Relaxed structures: AlOCl on HfS2

In the stack, the two sheets are strained by up to about 3% to share a cell.

The stack (Al24Cl24Hf12O24S24), relaxed in r2SCAN+rVV10:
108
Lattice="9.5042 0 0 2.9371 14.347 0 0 0 25.1962" pbc="T T F"
S 7.466 0.399 6.996
S 1.375 1.593 6.997
S 4.787 2.788 6.998
S 8.2 3.986 6.998
S 2.109 5.18 6.998
S 5.52 6.374 6.999
S 8.934 7.571 6.997
S 2.842 8.766 6.998
S 6.254 9.96 6.998
S 9.668 11.158 6.996
S 3.577 12.353 6.997
S 6.989 13.548 6.997
Hf 0.001 0 8.436
Hf 3.413 1.196 8.439
Hf 6.826 2.391 8.438
Hf 0.735 3.587 8.438
Hf 4.147 4.782 8.44
Hf 7.56 5.978 8.439
Hf 1.469 7.173 8.439
Hf 4.881 8.369 8.44
Hf 8.294 9.565 8.437
Hf 2.203 10.76 8.437
Hf 5.615 11.956 8.438
Hf 9.028 13.151 8.436
S 5.454 0.796 9.878
S 8.869 1.995 9.87
S 2.775 3.191 9.882
S 6.188 4.384 9.883
S 9.6 5.581 9.878
S 3.506 6.776 9.884
S 6.918 7.97 9.883
S 10.33 9.168 9.873
S 4.239 10.365 9.88
S 7.653 11.556 9.877
S 11.067 12.755 9.866
S 4.976 13.953 9.876
Cl 1.861 1.961 13.206
Cl 5.031 1.968 13.209
Cl 8.195 1.963 13.216
Cl 1.808 5.549 13.204
Cl 4.975 5.551 13.207
Cl 8.141 5.55 13.207
Cl 4.921 9.134 13.208
Cl 8.089 9.138 13.205
Cl 11.26 9.137 13.212
Cl 4.86 12.719 13.21
Cl 8.03 12.728 13.209
Cl 11.198 12.724 13.22
Al 3.449 1.964 14.873
Al 6.616 1.964 14.875
Al 9.786 1.963 14.874
Al 9.728 5.55 14.872
Al 3.391 5.551 14.872
Al 6.559 5.55 14.872
Al 3.334 9.137 14.874
Al 6.502 9.136 14.872
Al 9.67 9.137 14.874
Al 3.277 12.723 14.876
Al 6.444 12.723 14.874
Al 9.611 12.725 14.876
O 0.31 0.17 15.317
O 3.478 0.169 15.316
O 6.645 0.171 15.318
O 3.42 3.757 15.316
O 6.588 3.757 15.317
O 9.757 3.756 15.316
O 3.362 7.344 15.317
O 6.531 7.344 15.316
O 9.699 7.343 15.316
O 3.305 10.93 15.317
O 6.474 10.93 15.316
O 9.641 10.93 15.316
O 1.866 1.963 16.084
O 5.033 1.963 16.085
O 8.202 1.963 16.087
O 8.143 5.55 16.085
O 1.807 5.55 16.084
O 4.976 5.55 16.085
O 4.918 9.137 16.085
O 8.086 9.137 16.084
O 11.253 9.137 16.086
O 4.86 12.723 16.085
O 8.028 12.724 16.085
O 11.196 12.724 16.088
Al 1.894 0.17 16.529
Al 5.062 0.17 16.529
Al 8.23 0.17 16.529
Al 1.837 3.757 16.528
Al 5.004 3.757 16.528
Al 8.172 3.756 16.529
Al 1.778 7.344 16.529
Al 4.947 7.343 16.528
Al 8.115 7.343 16.528
Al 4.888 10.93 16.529
Al 8.057 10.93 16.529
Al 11.225 10.93 16.529
Cl 0.31 0.17 18.193
Cl 3.478 0.17 18.193
Cl 6.645 0.17 18.193
Cl 3.42 3.757 18.193
Cl 6.588 3.757 18.193
Cl 9.758 3.757 18.192
Cl 3.362 7.343 18.193
Cl 6.531 7.344 18.193
Cl 9.698 7.344 18.193
Cl 3.305 10.931 18.193
Cl 6.474 10.931 18.192
Cl 9.64 10.93 18.194
